Relaxed structures from a DFT study of the Si vacancy at the Si core of the Frank partial of vacancy type in SiC (P63mc)

They can include metastable forms and reference structures, such as a clean host or a free molecule. Learned potentials proposed many of the starting structures, and made any amorphous part.

The defect in the perfect supercell (C384Si383, charge +1, net moment 1 μB), relaxed in r2SCAN:
767
Lattice="15.992 -20.1532 0 15.992 20.1532 0 0 0 12.3107" pbc="T T T"
C 16.011 -18.334 0.036
Si 17.773 -17.656 0.018
C 17.769 -15.758 0.009
Si 15.995 -15.127 0.009
C 10.662 -13.231 0.001
C 15.993 -13.238 0.005
C 21.322 -13.232 0.003
Si 14.216 -12.603 0.003
Si 19.545 -12.601 0.004
C 8.883 -10.701 0.001
C 14.215 -10.708 0.002
C 19.545 -10.706 0.001
Si 10.661 -10.079 0.002
Si 15.991 -10.082 0.002
Si 21.321 -10.08 -0.001
C 10.658 -8.19 0.002
C 15.991 -8.193 0.001
Si 7.101 -7.552 0.004
Si 12.436 -7.559 0.002
Si 17.767 -7.56 -0.001
C 7.089 -5.655 0.007
C 12.434 -5.664 0.002
Si 5.31 -5.026 0.01
Si 10.657 -5.039 0.004
Si 15.99 -5.041 0
C 10.655 -3.15 0.005
C 15.991 -3.152 0
C 5.275 -3.14 0.031
Si 8.877 -2.518 0.009
Si 14.214 -2.52 0.002
C 3.548 -0.618 0.019
C 8.883 -0.624 0.008
C 14.215 -0.625 0.002
Si 5.332 0 0.014
Si 10.662 -0.001 0.005
Si 15.993 -0.001 0
C 5.329 1.885 0.011
C 10.662 1.888 0.004
C 15.993 1.889 -0.001
C 26.657 1.883 -0.001
Si 7.109 2.519 0.007
Si 12.439 2.519 0.001
Si 28.433 2.51 0.004
C 7.107 4.412 0.004
C 12.439 4.415 -0.001
C 23.1 4.414 -0.001
C 28.432 4.403 0.004
Si 5.33 5.033 0.006
Si 10.662 5.038 0.001
Si 21.323 5.039 -0.001
Si 26.655 5.034 0.001
C 21.322 6.929 -0.001
Si 8.884 7.556 0
Si 24.877 7.557 0
Si 21.32 10.083 0.001
C 21.313 11.978 0.005
Si 3.482 -2.495 0.051
Si 16.023 20.059 0.056
C 15.108 -15.759 1.545
Si 13.331 -15.125 1.542
Si 18.658 -15.123 1.546
C 13.328 -13.236 1.541
C 18.657 -13.235 1.542
Si 11.551 -12.6 1.54
Si 16.881 -12.602 1.542
C 11.549 -10.705 1.54
C 16.88 -10.707 1.541
C 22.211 -10.703 1.538
Si 7.995 -10.075 1.539
Si 13.326 -10.081 1.54
Si 18.656 -10.081 1.54
C 7.991 -8.185 1.54
C 13.325 -8.192 1.54
C 18.656 -8.192 1.538
C 23.988 -8.189 1.533
Si 9.77 -7.557 1.541
Si 15.102 -7.56 1.54
Si 20.433 -7.56 1.536
Si 25.763 -7.56 1.53
C 9.765 -5.662 1.542
C 15.101 -5.665 1.539
C 20.434 -5.665 1.534
C 25.767 -5.664 1.527
Si 7.988 -5.036 1.543
Si 13.324 -5.04 1.54
Si 18.656 -5.041 1.537
Si 23.987 -5.041 1.531
C 13.324 -3.151 1.541
C 18.658 -3.151 1.537
C 23.994 -3.152 1.531
C 29.367 -3.16 1.508
C 7.983 -3.148 1.546
Si 11.547 -2.519 1.543
Si 16.88 -2.52 1.539
Si 22.213 -2.52 1.534
Si 27.555 -2.517 1.518
C 11.549 -0.625 1.543
C 16.881 -0.625 1.539
C 22.215 -0.625 1.536
C 27.554 -0.63 1.532
Si 7.997 0.001 1.548
Si 13.327 -0.001 1.541
Si 18.658 -0.001 1.538
Si 23.99 -0.001 1.535
Si 29.329 -0.013 1.544
C 7.997 1.888 1.545
C 13.327 1.889 1.54
C 18.659 1.889 1.537
C 23.991 1.887 1.537
C 29.327 1.871 1.537
Si 9.775 2.519 1.542
Si 15.104 2.519 1.538
Si 20.435 2.52 1.537
Si 25.766 2.517 1.538
C 4.441 4.405 1.546
C 9.774 4.415 1.54
C 15.104 4.416 1.537
C 20.435 4.416 1.537
C 25.766 4.411 1.539
Si 7.997 5.037 1.542
Si 13.328 5.038 1.538
Si 18.658 5.039 1.537
Si 23.988 5.038 1.538
C 7.996 6.926 1.539
C 13.328 6.929 1.536
C 18.657 6.931 1.536
C 23.988 6.927 1.539
Si 6.219 7.555 1.54
Si 11.551 7.558 1.536
Si 16.881 7.56 1.535
Si 22.211 7.56 1.538
C 11.552 9.457 1.533
C 16.879 9.459 1.531
C 22.209 9.457 1.538
Si 7.995 10.074 1.536
Si 13.328 10.079 1.531
Si 18.655 10.083 1.533
C 13.332 11.977 1.526
C 18.647 11.981 1.532
Si 15.108 12.603 1.522
Si 20.419 12.619 1.539
C 15.114 14.536 1.509
C 20.394 14.532 1.543
Si 13.324 15.11 1.521
Si 15.113 -17.656 1.551
C 2.495 -3.05 1.613
Si 6.206 -2.514 1.554
C 0.939 -0.824 1.629
C 6.217 -0.622 1.552
Si 2.679 -0.024 1.576
C 2.661 1.865 1.557
Si 4.444 2.51 1.551
Si 18.608 15.177 1.559
C 17.097 17.785 1.913
Si 16.034 15.176 3.038
C 16.138 17.102 2.961
Si 14.291 17.657 3.03
C 16.006 -18.288 3.085
Si 17.775 -17.64 3.092
C 17.771 -15.748 3.086
Si 15.995 -15.124 3.083
C 10.662 -13.23 3.079
C 15.992 -13.235 3.081
C 21.323 -13.23 3.079
Si 14.216 -12.601 3.08
Si 19.545 -12.6 3.081
C 8.883 -10.701 3.078
C 14.214 -10.706 3.079
C 19.545 -10.705 3.079
Si 10.661 -10.079 3.079
Si 15.991 -10.081 3.079
Si 21.322 -10.08 3.077
C 10.658 -8.19 3.079
C 15.991 -8.192 3.078
C 21.322 -8.191 3.075
Si 7.103 -7.553 3.078
Si 12.436 -7.559 3.079
Si 17.767 -7.56 3.077
Si 23.098 -7.559 3.072
C 7.096 -5.658 3.08
C 12.434 -5.664 3.079
C 17.768 -5.665 3.076
C 23.101 -5.664 3.07
Si 5.321 -5.029 3.084
Si 10.657 -5.039 3.08
Si 15.99 -5.041 3.078
Si 21.322 -5.041 3.073
Si 26.657 -5.041 3.063
C 10.656 -3.151 3.082
C 15.991 -3.152 3.078
C 21.326 -3.152 3.073
C 26.675 -3.152 3.058
C 5.32 -3.144 3.091
Si 3.549 -2.499 3.115
Si 8.88 -2.518 3.084
Si 14.213 -2.52 3.08
Si 19.546 -2.52 3.075
Si 24.885 -2.519 3.066
C 3.572 -0.617 3.111
C 8.884 -0.624 3.086
C 14.215 -0.625 3.08
C 19.548 -0.625 3.076
C 24.884 -0.626 3.072
C 30.221 -0.619 3.076
Si 0.021 -0.024 3.106
Si 5.342 0.005 3.097
Si 10.662 -0.001 3.083
Si 15.993 -0.001 3.078
Si 21.324 -0.001 3.075
Si 26.658 -0.002 3.073
C 5.335 1.889 3.09
C 10.662 1.888 3.081
C 15.993 1.889 3.077
C 21.325 1.888 3.076
C 26.658 1.884 3.075
Si 7.112 2.521 3.085
Si 12.44 2.519 3.079
Si 17.77 2.52 3.076
Si 23.1 2.519 3.076
Si 28.434 2.512 3.079
C 7.109 4.414 3.081
C 12.439 4.415 3.077
C 17.77 4.416 3.076
C 23.1 4.414 3.077
C 28.433 4.405 3.079
Si 5.332 5.035 3.083
Si 10.663 5.038 3.078
Si 15.993 5.039 3.075
Si 21.323 5.039 3.076
Si 26.655 5.035 3.078
C 10.662 6.929 3.076
C 15.992 6.93 3.074
C 21.322 6.93 3.076
Si 8.885 7.557 3.077
Si 14.216 7.559 3.074
Si 19.546 7.561 3.074
Si 24.877 7.557 3.078
C 8.886 9.453 3.075
C 14.216 9.458 3.07
C 19.543 9.46 3.072
Si 10.662 10.076 3.072
Si 15.991 10.082 3.068
Si 21.32 10.083 3.074
C 10.664 11.967 3.068
C 15.992 11.98 3.06
C 21.314 11.977 3.073
Si 12.438 12.598 3.067
Si 17.769 12.606 3.074
C 12.445 14.494 3.059
C 17.772 14.499 3.083
Si 15.11 -17.644 4.624
C 15.108 -15.75 4.622
Si 13.33 -15.122 4.619
Si 18.659 -15.118 4.624
C 13.327 -13.234 4.619
C 18.657 -13.231 4.62
Si 11.55 -12.599 4.618
Si 16.88 -12.601 4.62
C 11.549 -10.704 4.618
C 16.879 -10.706 4.619
C 22.211 -10.703 4.616
Si 7.995 -10.076 4.616
Si 13.326 -10.081 4.618
Si 18.656 -10.081 4.617
C 7.991 -8.187 4.617
C 13.325 -8.192 4.618
C 18.656 -8.192 4.616
C 23.989 -8.189 4.61
Si 9.77 -7.558 4.618
Si 15.102 -7.56 4.617
Si 20.433 -7.56 4.614
Si 25.764 -7.558 4.606
C 9.767 -5.663 4.619
C 15.101 -5.665 4.617
C 20.434 -5.665 4.612
C 25.769 -5.662 4.601
Si 7.992 -5.038 4.62
Si 13.324 -5.041 4.618
Si 18.656 -5.041 4.614
Si 23.989 -5.04 4.606
C 7.991 -3.15 4.625
C 13.323 -3.152 4.619
C 18.658 -3.151 4.614
C 23.997 -3.151 4.605
C 2.678 -3.147 4.645
C 29.367 -3.142 4.57
Si 6.218 -2.515 4.631
Si 11.547 -2.52 4.621
Si 16.88 -2.52 4.616
Si 22.215 -2.52 4.61
Si 27.568 -2.516 4.591
C 0.903 -0.619 4.649
C 6.224 -0.623 4.633
C 11.549 -0.625 4.622
C 16.881 -0.625 4.617
C 22.215 -0.625 4.612
C 27.551 -0.626 4.609
Si 2.676 0.01 4.64
Si 8.001 0.001 4.627
Si 13.327 -0.001 4.619
Si 18.658 -0.001 4.615
Si 23.991 -0.001 4.612
Si 29.324 -0.001 4.615
C 2.671 1.891 4.633
C 7.998 1.889 4.624
C 13.327 1.888 4.618
C 18.659 1.889 4.615
C 23.991 1.887 4.614
C 29.325 1.883 4.618
Si 4.448 2.522 4.628
Si 9.775 2.52 4.62
Si 15.104 2.519 4.616
Si 20.435 2.52 4.615
Si 25.767 2.518 4.615
C 4.444 4.414 4.623
C 9.774 4.415 4.617
C 15.104 4.416 4.614
C 20.435 4.416 4.615
C 25.767 4.412 4.617
Si 7.998 5.038 4.619
Si 13.328 5.038 4.615
Si 18.658 5.039 4.614
Si 23.989 5.038 4.616
C 7.997 6.927 4.617
C 13.328 6.929 4.613
C 18.657 6.931 4.613
C 23.988 6.927 4.616
Si 6.219 7.556 4.618
Si 11.551 7.559 4.614
Si 16.88 7.56 4.611
Si 22.211 7.56 4.614
C 11.553 9.457 4.611
C 16.879 9.46 4.607
C 22.208 9.457 4.613
Si 7.995 10.075 4.613
Si 13.329 10.081 4.609
Si 18.657 10.08 4.612
C 13.334 11.976 4.602
C 18.655 11.971 4.611
Si 15.11 12.617 4.594
Si 20.433 12.6 4.617
C 15.123 14.53 4.574
C 20.433 14.494 4.623
Si 13.34 15.125 4.59
Si 18.664 15.12 4.626
Si 16.913 17.654 4.623
Si 23.098 -7.559 6.149
C 23.101 -5.663 6.146
Si 21.322 -5.04 6.149
Si 26.657 -5.039 6.137
C 21.326 -3.151 6.149
C 26.669 -3.151 6.131
Si 24.884 -2.52 6.141
C 24.882 -0.626 6.149
Si 26.656 -0.002 6.149
C 14.215 9.456 6.147
Si 10.661 10.076 6.149
Si 15.99 10.08 6.144
C 10.663 11.966 6.145
C 15.99 11.975 6.137
Si 12.439 12.598 6.139
C 12.446 14.495 6.128
Si 15.998 15.12 6.135
C 15.999 17.005 6.144
Si 14.226 17.637 6.133
C 15.996 -18.268 6.169
Si 17.773 -17.633 6.168
C 17.771 -15.742 6.164
Si 15.994 -15.121 6.162
C 10.662 -13.23 6.157
C 15.991 -13.234 6.16
C 21.323 -13.228 6.158
Si 14.215 -12.601 6.158
Si 19.545 -12.599 6.159
C 8.882 -10.701 6.156
C 14.214 -10.706 6.157
C 19.545 -10.704 6.157
Si 10.66 -10.079 6.157
Si 15.991 -10.081 6.157
Si 21.322 -10.079 6.155
C 10.658 -8.19 6.157
C 15.991 -8.192 6.156
C 21.322 -8.19 6.152
Si 7.106 -7.557 6.157
Si 12.436 -7.56 6.157
Si 17.767 -7.56 6.155
C 7.105 -5.662 6.161
C 12.434 -5.665 6.157
C 17.768 -5.665 6.154
Si 5.332 -5.038 6.162
Si 10.658 -5.04 6.159
Si 15.99 -5.041 6.155
C 10.656 -3.151 6.161
C 15.991 -3.152 6.156
C 5.332 -3.149 6.172
Si 3.563 -2.515 6.177
Si 8.881 -2.519 6.165
Si 14.213 -2.52 6.158
Si 19.547 -2.52 6.152
C 3.559 -0.623 6.177
C 8.885 -0.625 6.166
C 14.215 -0.625 6.158
C 19.548 -0.625 6.153
C 30.213 -0.625 6.153
Si 0.004 0.003 6.172
Si 5.336 0.002 6.171
Si 10.663 -0.001 6.162
Si 15.993 -0.001 6.156
Si 21.325 -0.001 6.152
C 5.334 1.888 6.166
C 10.662 1.888 6.159
C 15.993 1.889 6.155
C 21.325 1.888 6.153
C 26.658 1.885 6.154
Si 7.111 2.52 6.162
Si 12.44 2.519 6.157
Si 17.77 2.52 6.154
Si 23.101 2.519 6.153
Si 28.433 2.517 6.157
C 7.109 4.414 6.159
C 12.439 4.415 6.154
C 17.77 4.416 6.153
C 23.101 4.414 6.155
C 28.433 4.409 6.159
Si 5.333 5.038 6.161
Si 10.662 5.038 6.156
Si 15.993 5.039 6.153
Si 21.324 5.039 6.154
Si 26.655 5.036 6.156
C 10.662 6.928 6.153
C 15.992 6.93 6.151
C 21.323 6.929 6.154
Si 8.885 7.557 6.155
Si 14.216 7.559 6.151
Si 19.546 7.559 6.152
Si 24.876 7.557 6.155
C 8.885 9.453 6.152
C 19.544 9.456 6.151
Si 21.322 10.077 6.154
C 21.32 11.967 6.155
Si 17.769 12.598 6.15
C 17.769 14.493 6.155
Si 15.106 -17.64 7.706
C 15.106 -15.748 7.704
Si 13.329 -15.121 7.7
Si 18.659 -15.118 7.702
C 13.327 -13.233 7.698
C 18.657 -13.231 7.699
Si 11.55 -12.599 7.696
Si 16.879 -12.602 7.699
C 11.548 -10.704 7.696
C 16.879 -10.707 7.697
C 22.211 -10.703 7.694
Si 7.995 -10.077 7.695
Si 13.326 -10.081 7.696
Si 18.656 -10.081 7.696
C 7.992 -8.188 7.697
C 13.324 -8.192 7.696
C 18.656 -8.192 7.694
C 23.988 -8.189 7.688
Si 9.771 -7.559 7.697
Si 15.102 -7.56 7.695
Si 20.433 -7.56 7.691
Si 25.763 -7.559 7.683
C 9.768 -5.663 7.699
C 15.101 -5.665 7.695
C 20.435 -5.664 7.689
C 25.767 -5.663 7.677
Si 7.993 -5.039 7.701
Si 13.323 -5.041 7.697
Si 18.656 -5.041 7.692
Si 23.988 -5.04 7.683
C 2.661 -3.152 7.71
C 7.989 -3.15 7.707
C 13.323 -3.152 7.698
C 18.659 -3.152 7.692
C 23.995 -3.151 7.682
C 29.317 -3.154 7.664
Si 6.215 -2.518 7.712
Si 11.546 -2.52 7.701
Si 16.88 -2.52 7.694
Si 22.214 -2.52 7.687
Si 27.541 -2.52 7.675
C 0.89 -0.63 7.712
C 6.218 -0.625 7.71
C 11.549 -0.625 7.7
C 16.882 -0.625 7.694
C 22.215 -0.625 7.691
C 27.544 -0.628 7.688
Si 2.667 0.001 7.71
Si 7.998 0 7.705
Si 13.327 -0.001 7.697
Si 18.659 -0.001 7.693
Si 23.991 -0.001 7.689
Si 29.317 -0.002 7.687
C 2.667 1.885 7.707
C 7.996 1.887 7.701
C 13.327 1.888 7.696
C 18.659 1.889 7.693
C 23.992 1.887 7.692
C 29.322 1.882 7.698
Si 4.445 2.519 7.704
Si 9.774 2.519 7.698
Si 15.104 2.519 7.694
Si 20.435 2.52 7.692
Si 25.768 2.517 7.693
C 4.443 4.412 7.7
C 9.774 4.414 7.695
C 15.104 4.416 7.692
C 20.435 4.416 7.693
C 25.768 4.411 7.695
Si 7.997 5.037 7.697
Si 13.327 5.038 7.693
Si 18.658 5.039 7.692
Si 23.989 5.037 7.694
C 7.996 6.926 7.695
C 13.327 6.928 7.69
C 18.657 6.93 7.692
C 23.988 6.926 7.694
Si 6.219 7.556 7.696
Si 11.55 7.557 7.691
Si 16.88 7.559 7.689
Si 22.211 7.558 7.693
C 11.549 9.453 7.688
C 16.878 9.457 7.685
C 22.209 9.454 7.694
Si 7.995 10.074 7.691
Si 13.325 10.074 7.685
Si 18.656 10.077 7.689
C 13.325 11.965 7.68
C 18.655 11.967 7.69
Si 15.099 12.593 7.675
Si 20.433 12.596 7.694
C 15.1 14.488 7.666
C 20.431 14.492 7.699
Si 13.323 15.111 7.669
Si 18.658 15.112 7.694
Si 16.887 17.636 7.683
C 15.997 -18.285 9.25
Si 17.771 -17.641 9.245
C 17.77 -15.749 9.241
Si 15.994 -15.127 9.244
C 10.662 -13.231 9.235
C 15.991 -13.238 9.24
C 21.322 -13.23 9.236
Si 14.215 -12.602 9.237
Si 19.545 -12.6 9.238
C 8.883 -10.701 9.235
C 14.214 -10.707 9.235
C 19.545 -10.705 9.235
Si 10.661 -10.079 9.235
Si 15.991 -10.082 9.235
Si 21.322 -10.08 9.233
C 10.658 -8.19 9.236
C 15.991 -8.193 9.234
C 21.322 -8.191 9.23
Si 7.105 -7.557 9.236
Si 12.436 -7.56 9.236
Si 17.767 -7.56 9.232
Si 23.098 -7.559 9.227
C 7.099 -5.661 9.239
C 12.434 -5.664 9.236
C 17.768 -5.665 9.231
C 23.101 -5.664 9.224
Si 5.325 -5.039 9.24
Si 10.656 -5.04 9.238
Si 15.99 -5.041 9.233
Si 21.322 -5.04 9.227
Si 26.647 -5.043 9.216
C 10.653 -3.151 9.241
C 15.991 -3.152 9.233
C 21.326 -3.151 9.227
C 26.656 -3.153 9.216
Si 3.538 -2.515 9.248
Si 8.876 -2.519 9.246
Si 14.214 -2.52 9.235
Si 19.547 -2.52 9.23
Si 24.875 -2.52 9.223
C 8.882 -0.625 9.243
C 14.215 -0.625 9.235
C 19.548 -0.625 9.231
C 24.881 -0.626 9.229
C 30.206 -0.638 9.226
Si 5.331 -0.001 9.247
Si 10.661 -0.001 9.239
Si 15.993 -0.001 9.233
Si 21.324 -0.001 9.23
Si 26.655 -0.002 9.227
C 5.329 1.885 9.243
C 10.661 1.888 9.237
C 15.993 1.889 9.232
C 21.325 1.888 9.231
C 26.658 1.883 9.234
Si 7.109 2.518 9.24
Si 12.439 2.519 9.235
Si 17.77 2.519 9.232
Si 23.101 2.519 9.231
Si 28.435 2.511 9.238
C 7.107 4.412 9.237
C 12.439 4.415 9.232
C 17.77 4.416 9.231
C 23.101 4.414 9.232
C 28.434 4.404 9.239
Si 5.331 5.035 9.239
Si 10.662 5.037 9.233
Si 15.993 5.038 9.231
Si 21.323 5.039 9.232
Si 26.656 5.034 9.235
C 10.661 6.926 9.231
C 15.992 6.929 9.229
C 21.323 6.929 9.232
Si 8.884 7.556 9.233
Si 14.215 7.557 9.228
Si 19.545 7.56 9.231
Si 24.877 7.556 9.234
C 8.884 9.451 9.23
C 14.214 9.454 9.225
C 19.543 9.458 9.231
Si 10.659 10.073 9.226
Si 15.99 10.073 9.223
Si 21.321 10.078 9.233
C 10.659 11.963 9.223
C 15.989 11.967 9.219
C 21.318 11.968 9.235
Si 12.432 12.589 9.215
Si 17.767 12.594 9.225
C 12.432 14.485 9.207
C 17.762 14.491 9.23
Si 15.987 15.098 9.197
C 15.971 16.984 9.21
Si 14.201 17.628 9.196
Si 15.985 20.139 9.244
C 5.311 -3.15 9.255
C 3.548 -0.629 9.252
C 29.314 -3.17 10.733
C 15.086 14.489 10.733
Si 13.305 15.097 10.742
Si 16.852 17.606 10.722
Si 15.116 -17.668 10.797
C 15.11 -15.767 10.787
Si 13.332 -15.128 10.779
Si 18.657 -15.124 10.78
C 13.329 -13.238 10.775
C 18.657 -13.235 10.777
Si 11.552 -12.601 10.774
Si 16.88 -12.603 10.777
C 11.55 -10.706 10.774
C 16.88 -10.708 10.774
C 22.211 -10.704 10.772
Si 7.995 -10.076 10.774
Si 13.326 -10.081 10.774
Si 18.656 -10.081 10.773
C 7.99 -8.186 10.776
C 13.325 -8.192 10.774
C 18.657 -8.192 10.771
C 23.987 -8.19 10.766
Si 9.769 -7.557 10.775
Si 15.102 -7.56 10.773
Si 20.433 -7.56 10.769
Si 25.762 -7.56 10.762
C 9.764 -5.662 10.777
C 15.101 -5.665 10.772
C 20.435 -5.664 10.767
C 25.766 -5.664 10.759
Si 7.986 -5.037 10.78
Si 13.324 -5.04 10.774
Si 18.656 -5.041 10.77
Si 23.986 -5.041 10.763
C 2.621 -3.16 10.808
C 13.324 -3.151 10.775
C 18.659 -3.152 10.77
C 23.993 -3.152 10.764
C 7.975 -3.148 10.787
Si 6.193 -2.515 10.796
Si 11.547 -2.52 10.777
Si 16.88 -2.52 10.772
Si 22.212 -2.52 10.767
Si 27.53 -2.52 10.756
C 0.878 -0.673 10.797
C 6.214 -0.624 10.787
C 11.549 -0.625 10.777
C 16.882 -0.625 10.772
C 22.215 -0.625 10.769
C 27.55 -0.632 10.768
Si 2.668 -0.012 10.792
Si 7.995 -0.001 10.782
Si 13.327 -0.001 10.774
Si 18.659 -0.001 10.77
Si 23.99 -0.001 10.768
Si 29.326 -0.015 10.764
C 2.66 1.872 10.784
C 7.995 1.887 10.779
C 13.327 1.888 10.773
C 18.659 1.889 10.77
C 23.991 1.887 10.77
C 29.327 1.868 10.781
Si 4.442 2.513 10.782
Si 9.774 2.519 10.776
Si 15.104 2.519 10.771
Si 20.435 2.519 10.77
Si 25.766 2.517 10.771
C 4.44 4.406 10.778
C 9.773 4.414 10.773
C 15.104 4.416 10.77
C 20.435 4.415 10.77
C 25.766 4.411 10.773
Si 7.996 5.037 10.775
Si 13.327 5.037 10.771
Si 18.658 5.039 10.77
Si 23.988 5.037 10.772
C 7.996 6.925 10.773
C 13.327 6.928 10.768
C 18.657 6.93 10.77
C 23.988 6.927 10.772
Si 6.219 7.555 10.774
Si 11.549 7.556 10.769
Si 16.881 7.558 10.768
Si 22.211 7.56 10.772
C 11.549 9.452 10.766
C 16.878 9.457 10.765
C 22.208 9.457 10.773
Si 7.995 10.074 10.769
Si 13.324 10.072 10.763
Si 18.655 10.08 10.77
C 13.322 11.965 10.758
C 18.65 11.978 10.771
Si 15.097 12.58 10.753
Si 20.431 12.6 10.773
C 20.422 14.496 10.778
Si 18.652 15.111 10.767
C 21.322 -8.191 12.308
Si 23.098 -7.56 12.305
C 17.768 -5.665 12.309
C 23.101 -5.664 12.303
Si 21.322 -5.041 12.306
Si 26.649 -5.044 12.298
C 21.325 -3.152 12.306
C 26.663 -3.154 12.298
Si 19.546 -2.52 12.308
Si 24.878 -2.52 12.303
C 30.23 -0.673 12.309
C 19.548 -0.625 12.309
C 24.883 -0.627 12.306
Si 21.324 -0.001 12.308
Si 26.657 -0.002 12.306
C 21.324 1.888 12.309
Si 17.77 2.52 12.309
Si 23.1 2.519 12.309
C 17.77 4.416 12.309
Si 15.993 5.038 12.309
C 10.662 6.928 12.309
C 15.992 6.93 12.307
Si 14.215 7.558 12.307
Si 19.546 7.56 12.308
C 8.885 9.452 12.308
C 14.214 9.456 12.303
C 19.543 9.459 12.308
Si 10.66 10.074 12.305
Si 15.99 10.074 12.303
C 10.661 11.964 12.302
C 15.987 11.973 12.296
Si 12.434 12.593 12.298
Si 17.758 12.604 12.307
C 12.439 14.49 12.293
C 17.743 14.536 12.309
Si 15.961 15.08 12.252
Si 14.183 17.607 12.253
